Relaxed point defects in Bi2Se3O10 (C2/c)

Each is one defect in a periodic cell, named by the atoms that it adds and removes. Nearby atoms may have rearranged, and its site needn't be the most stable one. Unless it was free, the lattice is the bulk crystal's, which may come from another functional.

Rh in place of one Bi atom (Bi11O60RhSe18, charge +2, atomic moments summing to 1.9 μB), loosely relaxed in r2SCAN:
90
Lattice="-4.8414 3.7838 -7.4423 3.1583 -7.5676 -7.4482 -7.9997 -11.3514 0.0059" pbc="T T T"
Rh -8.024 -13.436 -13.64
O -4.505 -8.543 -13.168
Se -2.318 -4.511 -13.161
O -9.238 -12.285 -12.86
O -8.826 -15.048 -12.841
Bi -5.659 -10.18 -12.267
O -6.765 -13.316 -12.143
O -5.826 -5.856 -12.07
O -2.481 -5.386 -11.776
Se -5.781 -14.442 -11.16
O -6.418 -8.306 -11.201
Se -9.419 -11.619 -11.073
O -8.163 -10.464 -11.146
Se -5.19 -7.035 -11.012
O 0.024 -6.913 -10.898
O -3.743 -9.83 -10.784
O -3.761 -1.945 -10.616
O -8.71 -12.876 -10.227
Bi -0.827 -5 -9.97
Bi -8.712 -8.499 -9.889
O -5.444 -11.484 -9.756
O -5.347 -3.782 -9.772
O -6.308 -14.125 -9.597
O -5.638 -6.507 -9.458
Se -4.028 -10.69 -9.39
Se -4.019 -2.905 -9.294
O -9.913 -10.364 -9.172
O -2.1 -6.615 -9.19
O -2.81 -11.753 -9.013
O -2.718 -3.851 -8.905
Bi 0.725 -8.713 -8.652
O -10.618 -7.471 -8.645
Bi -7.024 -5.03 -8.631
Bi -7.294 -12.423 -8.396
O -7.433 -9.496 -8.294
O -7.452 -1.699 -8.298
O 0.432 -5.559 -8.2
O -4.163 -9.728 -8.052
O -7.861 -7.036 -7.911
O -4.302 -2.071 -7.89
O -4.455 -17.166 -7.797
Se -2.824 -14.395 -7.794
Se -2.726 -7.056 -7.657
Se -2.681 0.489 -7.691
O -0.056 -10.567 -7.587
O -0.096 -3.03 -7.595
O -1.605 -0.858 -7.368
O -1.543 -8.323 -7.309
Se -6.986 -15.672 -7.166
Se -6.846 -8.281 -7.22
Se -6.926 -0.516 -7.207
O -5.309 2.131 -7.057
O -5.333 -5.512 -6.966
O -10.093 -4.553 -7.032
O -5.44 -13.123 -6.861
O -2.188 -13.349 -6.641
O -10.081 -9.738 -6.582
O -2.149 -5.852 -6.592
Bi -2.326 -10.229 -6.374
Bi -2.478 -2.699 -6.307
O -6.888 -11.184 -6.003
O 1.281 -7.258 -5.983
O -7.111 -3.947 -5.904
O -7.678 -8.503 -5.742
O 0.301 -4.66 -5.662
Se -5.668 -4.695 -5.555
Se -5.616 -12.159 -5.514
O -3.552 -8.587 -5.511
O -3.566 -0.95 -5.462
O -4.254 -11.296 -5.166
O -4.44 -3.658 -5.153
Bi -8.762 -10.209 -4.826
Bi -0.807 -6.41 -4.843
O -1.155 -2.042 -4.553
O -5.789 -5.698 -4.247
O -5.966 -12.952 -4.113
Se -4.181 -8.244 -3.966
Se -4.283 -0.588 -3.956
O -9.715 -8.389 -3.864
O -1.683 -4.56 -3.884
O -3.077 -6.915 -3.597
Se -0.554 -3.234 -3.498
O -6.917 -9.492 -3.027
O -3.504 -9.455 -2.955
O -3.765 -1.826 -2.893
Bi -3.909 -5.032 -2.669
O -8.385 -11.47 -2.191
O -1.243 -2.841 -1.988
Se -7.141 -10.491 -1.735
O -4.888 -6.828 -1.635

Rh in place of one Bi atom (Bi11O60RhSe18, charge +4, atomic moments summing to 1.8 μB), loosely relaxed in r2SCAN:
90
Lattice="-4.8414 3.7838 -7.4423 3.1583 -7.5676 -7.4482 -7.9997 -11.3514 0.0059" pbc="T T T"
O -2.333 -5.108 -14.547
O -8.52 -15.089 -13.051
O -4.612 -8.446 -13.143
Se -2.149 -4.285 -13.127
O -3.219 -3.06 -12.978
O -7.488 -12.595 -12.525
Bi -5.614 -10.2 -12.253
O -6.066 -5.867 -11.899
O -2.229 -5.329 -11.843
Se -8.857 -12.11 -11.525
O -6.6 -8.388 -11.204
O -7.981 -10.685 -11.004
O -0.028 -6.936 -10.888
Se -5.553 -7.033 -10.781
O -3.836 -9.696 -10.674
O -3.999 -1.827 -10.452
O -8.604 -13.144 -10.228
Bi -8.814 -8.827 -10.175
Bi -0.831 -4.946 -9.923
O -5.343 -3.933 -9.753
O -5.433 -11.507 -9.707
O -5.893 -14.396 -9.485
Se -4.1 -10.607 -9.305
O -6.381 -6.656 -9.305
O -10.111 -10.385 -9.248
O -2.108 -6.555 -9.182
Se -4.101 -2.918 -9.232
O -2.784 -11.52 -8.885
O -2.708 -3.764 -8.948
Bi -7.172 -4.715 -8.673
Bi 0.59 -8.651 -8.576
O -10.829 -7.134 -8.506
Bi -7.336 -12.475 -8.393
O -7.498 -1.596 -8.308
O -7.527 -9.451 -8.242
O 0.456 -5.611 -8.124
O -4.348 -9.669 -7.951
Se -2.8 -14.455 -7.888
O -4.411 -2.241 -7.751
Se -2.79 0.444 -7.806
Se -2.768 -6.988 -7.658
O -0.1 -3.088 -7.72
O -4.625 -17.03 -7.558
O -0.129 -10.495 -7.574
O -9.879 -4.672 -7.579
O -1.6 -0.822 -7.357
O -1.595 -8.27 -7.279
O -8.241 -6.877 -7.286
Se -7 -0.444 -7.157
Se -6.781 -8.534 -7.058
Se 0.973 -4.345 -7.102
O -5.312 -13.146 -7.023
O -5.38 -5.398 -7.04
O -10.255 -9.756 -6.653
Rh -10.776 -6.119 -6.715
O -2.182 -13.545 -6.623
O -2.223 -5.783 -6.58
Bi -2.455 -10.151 -6.321
Bi -2.464 -2.777 -6.337
O -9.008 -6.82 -6.223
O -7.092 -11.633 -5.989
O -7.056 -3.734 -6.017
O 0.091 -4.539 -5.656
Se -5.615 -12.318 -5.619
O -7.433 -8.998 -5.626
Se -5.663 -4.569 -5.632
O -3.649 -8.46 -5.522
O -3.386 -0.887 -5.417
O -4.436 -11.236 -5.19
O -4.412 -3.56 -5.185
Bi -9.261 -10.744 -4.951
Bi -0.903 -6.304 -4.775
O -1.152 -1.983 -4.552
O -5.726 -13.274 -4.264
O -5.863 -5.515 -4.295
Se -4.273 -7.995 -3.999
Se -4.32 -0.613 -3.979
O -9.588 -8.66 -3.774
O -1.737 -4.442 -3.824
O -3.108 -6.705 -3.627
Se -8.45 -7.496 -3.4
Se -0.556 -3.149 -3.442
O -3.681 -9.176 -2.932
O -3.845 -1.825 -2.884
Bi -3.968 -4.786 -2.655
O -6.962 -8.869 -2.647
O -8.469 -11.098 -2.344
O -1.211 -2.655 -1.958
O -4.994 -6.583 -1.788
Se -7.391 -10.123 -1.624

Rh in place of one Bi atom (Bi11O60RhSe18, charge -4), loosely relaxed in r2SCAN:
90
Lattice="-4.8414 3.7838 -7.4423 3.1583 -7.5676 -7.4482 -7.9997 -11.3514 0.0059" pbc="T T T"
Se -1.762 -3.968 -13.255
O -8.831 -12.598 -13.11
O -4.336 -8.545 -12.927
O -6.138 -13.38 -12.122
Bi -5.616 -10.272 -12.011
O -1.985 -4.999 -11.903
O -6.097 -5.868 -11.825
Se -9.26 -11.999 -11.567
O -8.185 -10.636 -11.476
O -6.528 -8.387 -11.131
O -6.444 -15.972 -11.02
Se -5.435 -14.546 -11.049
O 0.065 -6.833 -11.017
Se -5.592 -6.959 -10.692
O -3.846 -10.089 -10.616
O -8.539 -13.131 -10.502
O -3.936 -2.118 -10.518
Bi -8.847 -8.798 -10.228
Bi -0.748 -4.938 -10.023
O -6.022 -11.043 -9.811
O -5.352 -4.139 -9.599
O -5.931 -13.958 -9.526
Se -4.15 -11.147 -9.281
O -9.666 -10.679 -9.285
O -6.543 -6.617 -9.275
O -2.09 -6.592 -9.325
Se -4.12 -3.101 -9.193
O -10.824 -8.117 -9.124
O -2.728 -3.933 -8.882
O -2.248 -11.084 -8.757
Bi -7.342 -12.442 -8.698
Bi -7.56 -4.729 -8.663
O -7.845 -9.051 -8.208
O 0.588 -5.754 -8.204
Bi 0.827 -8.483 -8.09
O -7.535 -1.576 -8.131
O -4.383 -10.131 -7.9
Se -2.629 0.306 -7.871
Se -2.768 -7.032 -7.81
O -4.453 -2.294 -7.796
O -0.046 -3.269 -7.66
O -1.753 -1.15 -7.574
Se -2.742 -14.286 -7.528
O -1.773 -8.409 -7.522
O -8.566 -6.564 -7.427
O 0.07 -10.478 -7.267
Se -6.889 -15.815 -7.208
Se -7.367 -7.863 -7.114
O -5.179 2.48 -7.099
O -5.448 -12.975 -7.047
O -9.557 -4.135 -6.986
Se -6.877 -0.48 -6.973
O -10.007 -10.055 -6.671
O -2.089 -5.926 -6.701
O -5.357 -5.651 -6.722
Bi -2.492 -10.383 -6.627
O -2.245 -13.009 -6.542
Rh -10.356 -5.951 -6.406
O 0.608 -7.783 -6.059
Bi -2.415 -2.786 -6.126
O -7.047 -11.189 -6.047
O -6.977 -3.741 -5.967
O -11.169 -7.71 -5.81
Se -5.731 -12.118 -5.657
O 0.525 -4.873 -5.654
O -7.951 -8.435 -5.624
Se -5.673 -4.633 -5.48
O -3.562 -0.99 -5.503
O -3.612 -8.487 -5.439
O -4.405 -11.244 -5.187
O -4.368 -3.682 -5.081
Bi -0.716 -6.613 -4.981
Bi -8.931 -10.297 -4.7
O -1.045 -1.832 -4.568
O -5.999 -13.108 -4.359
O -1.724 -4.253 -4.058
Se -4.357 -8.054 -3.996
O -5.968 -5.398 -4.035
Se -4.227 -0.603 -3.951
Se -0.561 -3.118 -3.461
O -6.741 -9.846 -3.393
O -3.18 -6.953 -3.326
O -3.656 -1.788 -2.951
O -4.013 -9.309 -2.823
Bi -3.968 -4.692 -2.447
O -8.55 -11.086 -2.079
Se -6.974 -10.613 -1.944
O -1.192 -2.756 -1.948
O -5.189 -6.426 -1.607
O -6.755 -9.557 -0.659

Rh in place of one Bi atom (Bi11O60RhSe18, charge -3, atomic moments summing to 0.9 μB), loosely relaxed in r2SCAN:
90
Lattice="-4.8414 3.7838 -7.4423 3.1583 -7.5676 -7.4482 -7.9997 -11.3514 0.0059" pbc="T T T"
Rh -7.788 -13.586 -13.569
O -4.524 -8.613 -13.099
Se -2.449 -4.187 -13.122
O -9.087 -12.351 -12.805
O -8.568 -15.101 -12.654
Bi -5.741 -10.357 -12.473
O -6.434 -13.306 -12.089
O -6.08 -5.837 -11.979
O -2.534 -5.254 -11.792
Se -9.373 -11.824 -11.168
O -6.612 -8.303 -11.215
Se -5.591 -14.409 -11.069
O -8.113 -10.627 -10.983
Se -5.495 -7.011 -10.867
O -3.664 -2.309 -10.816
O -3.85 -9.703 -10.699
Bi -0.835 -4.919 -10.257
O -8.747 -13.052 -10.177
Bi -8.717 -8.635 -10
O -5.326 -11.64 -9.754
O -5.42 -3.853 -9.723
O -6.267 -14.182 -9.519
Se -4.06 -10.643 -9.358
Se -4.002 -3.074 -9.374
O -1.914 -6.687 -9.342
O -6.086 -6.564 -9.337
O -9.964 -10.351 -9.118
O -2.769 -4.098 -8.951
O -2.694 -11.479 -8.938
O -10.687 -7.633 -8.836
Bi -7.303 -12.489 -8.479
Bi 0.768 -8.704 -8.396
O 0.513 -5.524 -8.326
Bi -7.254 -4.812 -8.258
O -7.463 -9.246 -8.245
O -7.447 -1.737 -8.231
O -4.144 -2.049 -8.088
O -4.391 -9.778 -7.978
Se -2.685 -7.056 -7.859
Se -2.828 -14.482 -7.824
O -4.383 -17.391 -7.611
Se -2.605 0.524 -7.607
O -8.025 -14.379 -7.525
O -0.053 -10.582 -7.482
O -1.713 -8.473 -7.524
O -8.026 -6.794 -7.457
O -9.483 -12.101 -7.262
Se -6.945 -15.739 -7.198
Se -6.878 -8.048 -7.146
O -9.974 -4.503 -7.144
Se -6.948 -0.578 -7.143
O -5.358 -13.103 -6.961
O -5.372 -4.984 -6.981
O -5.336 2.386 -7.026
O -2.235 -13.333 -6.678
O -2.007 -5.975 -6.746
O -9.993 -9.638 -6.537
Bi -2.458 -10.263 -6.367
Bi -2.355 -2.817 -6.233
O 0.634 -7.831 -6.088
O -7.487 -4.05 -6.094
O -6.948 -11.327 -5.98
O 0.318 -4.831 -5.717
Se -5.624 -12.238 -5.574
O -7.444 -8.572 -5.62
O -3.638 -8.562 -5.574
Se -5.612 -3.982 -5.578
O -3.589 -1.091 -5.53
O -4.33 -11.299 -5.152
O -3.738 -4.086 -5.082
Bi -0.852 -6.577 -4.857
Bi -8.764 -10.166 -4.786
O -1.089 -2.191 -4.495
O -5.89 -13.148 -4.229
O -5.872 -5.041 -4.237
Se -4.316 -8.176 -4.023
Se -4.244 -0.584 -4.022
O -9.595 -8.332 -3.87
O -3.213 -6.825 -3.722
O -3.114 0.76 -3.738
O -1.487 -4.674 -3.645
Se -0.474 -3.308 -3.339
O -3.748 -9.334 -2.965
Bi -3.969 -4.877 -2.927
O -3.698 -1.743 -2.94
O -6.967 -9.356 -2.836
O -8.488 -11.369 -2.203
O -1.176 -2.825 -1.872
O -5.038 -6.7 -1.752
Se -7.179 -10.504 -1.674

Rh in place of one Bi atom (Bi11O60RhSe18, charge -1, atomic moments summing to 0.9 μB), loosely relaxed in r2SCAN:
90
Lattice="-4.8414 3.7838 -7.4423 3.1583 -7.5676 -7.4482 -7.9997 -11.3514 0.0059" pbc="T T T"
Rh -7.542 -13.651 -13.616
Se -2.378 -4.094 -13.17
O -4.47 -8.488 -13.109
O -8.871 -12.405 -12.918
O -8.427 -15.123 -12.769
Bi -5.662 -10.187 -12.324
O -6.205 -13.408 -12.128
O -6.086 -5.828 -11.968
O -2.469 -5.139 -11.826
Se -9.245 -11.887 -11.294
O -6.511 -8.345 -11.293
O -8.021 -10.652 -11.066
Se -5.51 -14.515 -10.998
Se -5.446 -6.998 -10.92
O -3.829 -2.175 -10.703
O -3.839 -9.616 -10.645
O -8.625 -13.107 -10.296
Bi -0.808 -4.871 -10.258
Bi -8.801 -8.748 -10.004
O -5.355 -11.534 -9.757
O -5.397 -3.974 -9.649
O -6.213 -14.176 -9.479
O -6.153 -6.662 -9.394
Se -4.079 -10.574 -9.316
O -1.939 -6.601 -9.312
Se -4.063 -3.052 -9.31
O -9.887 -10.509 -9.188
O -10.814 -7.96 -8.956
O -2.728 -11.443 -8.904
O -2.732 -3.963 -8.933
Bi -7.296 -12.498 -8.5
Bi -7.325 -5.007 -8.503
Bi 0.751 -8.569 -8.397
O -7.516 -9.359 -8.256
O 0.475 -5.508 -8.276
O -7.482 -1.607 -8.257
O -4.282 -2.116 -7.964
O -4.394 -9.714 -7.933
Se -2.72 -6.951 -7.837
O -4.12 -17.343 -7.712
Se -2.715 -14.508 -7.656
Se -2.653 0.468 -7.689
O -8.165 -6.895 -7.589
O -8.055 -14.363 -7.497
O -0.078 -10.497 -7.493
O -1.729 -8.339 -7.43
O -1.605 -0.906 -7.385
Se -6.942 -15.704 -7.193
Se -6.984 -8.134 -7.171
Se -6.94 -0.428 -7.151
O -5.346 2.459 -7.076
O -5.32 -13.037 -7.001
O -9.708 -4.459 -7.049
O -5.463 -5.588 -6.879
O -2.102 -5.837 -6.699
O -2.179 -13.284 -6.581
O -9.992 -9.778 -6.595
Bi -2.506 -10.171 -6.363
Bi -2.399 -2.704 -6.296
O 0.679 -7.708 -6.084
O -6.977 -11.352 -5.977
O -6.937 -3.652 -5.996
O 0.394 -4.785 -5.672
Se -5.607 -12.207 -5.596
O -7.591 -8.581 -5.647
O -3.675 -8.497 -5.474
Se -5.673 -4.628 -5.546
O -3.585 -0.983 -5.548
O -4.347 -11.225 -5.16
O -4.31 -3.766 -5.169
Bi -0.816 -6.478 -4.918
Bi -8.81 -10.25 -4.749
O -1.111 -2.002 -4.546
O -5.822 -13.166 -4.27
O -5.978 -5.462 -4.154
Se -4.339 -8.092 -3.951
Se -4.267 -0.532 -4.03
O -1.714 -4.469 -3.862
O -9.568 -8.411 -3.754
O -3.123 0.791 -3.7
O -3.229 -6.773 -3.616
Se -0.591 -3.198 -3.424
O -6.803 -9.577 -2.997
O -3.721 -1.695 -2.953
O -3.73 -9.282 -2.881
Bi -3.932 -4.896 -2.614
O -8.584 -11.237 -2.171
O -1.275 -2.753 -1.936
Se -7.12 -10.59 -1.735
O -4.999 -6.654 -1.644

Rh in place of one Bi atom (Bi11O60RhSe18, charge +1, atomic moments summing to 1 μB), loosely relaxed in r2SCAN:
90
Lattice="-4.8414 3.7838 -7.4423 3.1583 -7.5676 -7.4482 -7.9997 -11.3514 0.0059" pbc="T T T"
Rh -7.97 -13.476 -13.662
O -4.511 -8.567 -13.175
Se -2.3 -4.502 -13.159
O -8.791 -15.069 -12.858
O -9.208 -12.283 -12.85
Bi -5.7 -10.215 -12.287
O -6.575 -13.347 -12.192
O -5.829 -5.873 -12.08
O -2.468 -5.366 -11.767
Se -9.389 -11.68 -11.168
O -6.419 -8.324 -11.228
Se -5.753 -14.42 -11.115
O -8.125 -10.499 -11.103
Se -5.2 -7.059 -11.022
O 0.034 -6.9 -10.896
O -3.75 -9.833 -10.78
O -3.764 -1.978 -10.641
O -8.741 -12.91 -10.226
Bi -0.788 -4.969 -9.985
Bi -8.766 -8.57 -9.895
O -5.434 -11.513 -9.756
O -5.349 -3.798 -9.765
O -6.397 -14.153 -9.558
O -5.666 -6.53 -9.471
Se -4.032 -10.696 -9.391
Se -4.018 -2.916 -9.302
O -2.07 -6.6 -9.195
O -9.98 -10.326 -9.135
O -2.804 -11.744 -9.007
O -2.72 -3.859 -8.902
O -10.642 -7.477 -8.68
Bi 0.738 -8.713 -8.635
Bi -7.045 -5.048 -8.627
Bi -7.334 -12.44 -8.445
O -7.448 -9.491 -8.278
O -7.446 -1.705 -8.306
O 0.433 -5.532 -8.195
O -4.179 -9.735 -8.053
O -7.883 -7.023 -7.889
O -4.301 -2.057 -7.915
O -4.486 -17.201 -7.764
Se -2.824 -14.414 -7.789
Se -2.712 -7.049 -7.675
Se -2.705 0.529 -7.656
O -0.054 -10.575 -7.589
O -0.138 -3.013 -7.552
O -1.539 -8.325 -7.32
O -1.618 -0.823 -7.341
Se -6.994 -15.642 -7.158
Se -6.856 -8.267 -7.22
Se -6.929 -0.529 -7.202
O -5.326 -5.517 -6.975
O -10.072 -4.531 -7.019
O -5.313 2.117 -7.045
O -5.449 -13.119 -6.859
O -2.196 -13.343 -6.642
O -2.142 -5.854 -6.595
O -10.1 -9.705 -6.54
Bi -2.335 -10.236 -6.381
Bi -2.463 -2.671 -6.322
O -6.878 -11.157 -5.981
O 1.277 -7.273 -5.991
O -7.09 -3.925 -5.934
O -7.657 -8.488 -5.726
O 0.31 -4.666 -5.653
Se -5.662 -4.687 -5.572
Se -5.613 -12.142 -5.524
O -3.543 -8.577 -5.521
O -3.588 -0.945 -5.449
O -4.24 -11.285 -5.188
O -4.429 -3.659 -5.166
Bi -8.762 -10.171 -4.803
Bi -0.798 -6.416 -4.846
O -1.151 -2.054 -4.552
O -5.793 -5.684 -4.258
O -5.939 -12.928 -4.11
Se -4.184 -8.236 -3.978
O -9.708 -8.375 -3.851
O -1.669 -4.575 -3.867
Se -4.285 -0.57 -3.94
O -3.083 -6.905 -3.61
Se -0.548 -3.242 -3.494
O -6.941 -9.46 -3.004
O -3.514 -9.442 -2.967
O -3.762 -1.81 -2.882
Bi -3.918 -5.036 -2.662
O -8.412 -11.448 -2.2
O -1.237 -2.841 -1.986
Se -7.167 -10.475 -1.722
O -4.885 -6.825 -1.637

Rh in place of one Bi atom (Bi11O60RhSe18, charge +3, atomic moments summing to 0.9 μB), loosely relaxed in r2SCAN:
90
Lattice="-4.8414 3.7838 -7.4423 3.1583 -7.5676 -7.4482 -7.9997 -11.3514 0.0059" pbc="T T T"
O -4.569 -8.446 -13.121
Se -2.183 -4.337 -13.146
O -8.669 -14.973 -12.887
O -7.531 -12.428 -12.623
Bi -5.617 -10.204 -12.288
O -6.078 -5.895 -11.885
O -2.314 -5.359 -11.843
Se -8.841 -12.132 -11.505
O -6.605 -8.419 -11.206
O -8.007 -10.7 -10.938
O -0.015 -6.916 -10.91
Se -5.597 -7.056 -10.753
O -3.805 -9.712 -10.672
O -4.023 -1.914 -10.483
O -8.487 -13.193 -10.246
Bi -8.847 -8.845 -10.113
Bi -0.849 -4.932 -9.979
O -5.406 -11.52 -9.699
O -5.401 -3.977 -9.679
O -5.859 -14.386 -9.477
Se -4.081 -10.604 -9.3
O -6.484 -6.727 -9.291
O -10.212 -10.357 -9.23
O -2.095 -6.566 -9.217
Se -4.141 -2.969 -9.226
O -2.738 -3.807 -8.951
O -2.762 -11.506 -8.851
O -10.806 -7.182 -8.558
Bi -7.276 -4.804 -8.594
Bi 0.66 -8.632 -8.548
Bi -7.294 -12.462 -8.406
O -7.481 -1.561 -8.303
O -7.611 -9.471 -8.211
O 0.447 -5.578 -8.174
O -4.35 -9.659 -7.959
Se -2.701 -14.51 -7.876
O -4.399 -2.237 -7.762
Se -2.83 0.447 -7.766
O -8.084 -14.414 -7.693
Se -2.748 -6.977 -7.683
O -9.807 -4.697 -7.672
O -4.595 -17.053 -7.56
O -0.081 -10.46 -7.528
O -1.609 -0.796 -7.356
O -1.583 -8.26 -7.298
O -8.233 -6.909 -7.273
Se 0.982 -4.345 -7.128
Se -6.968 -0.433 -7.139
O -5.366 2.395 -7.128
O -5.298 -13.135 -7.022
Se -6.912 -8.474 -7.046
O -5.398 -5.484 -6.951
O -2.075 -13.519 -6.661
Rh -10.758 -6.134 -6.702
O -10.3 -9.743 -6.618
O -2.181 -5.764 -6.628
Bi -2.463 -10.132 -6.33
Bi -2.441 -2.76 -6.339
O -9.09 -6.839 -6.161
O -7.014 -3.685 -6.052
O -7.064 -11.597 -5.996
O 1.422 -7.043 -5.721
O 0.129 -4.567 -5.667
Se -5.599 -12.3 -5.622
O -7.522 -8.981 -5.601
Se -5.668 -4.567 -5.602
O -3.633 -8.427 -5.546
O -3.399 -0.908 -5.41
O -4.415 -11.224 -5.198
O -4.379 -3.596 -5.181
Bi -9.222 -10.696 -4.949
Bi -0.903 -6.313 -4.799
O -1.112 -1.977 -4.567
O -5.73 -13.257 -4.271
O -5.938 -5.427 -4.219
Se -4.271 -7.945 -4.03
Se -4.301 -0.612 -3.961
O -1.724 -4.421 -3.848
O -9.582 -8.652 -3.747
O -3.145 -6.62 -3.721
Se -0.538 -3.152 -3.456
Se -8.421 -7.5 -3.388
O -3.65 -9.112 -2.969
O -3.798 -1.805 -2.857
O -6.953 -8.873 -2.648
Bi -3.966 -4.752 -2.645
O -8.455 -11.082 -2.345
O -1.186 -2.655 -1.966
O -4.944 -6.577 -1.807
Se -7.345 -10.141 -1.618
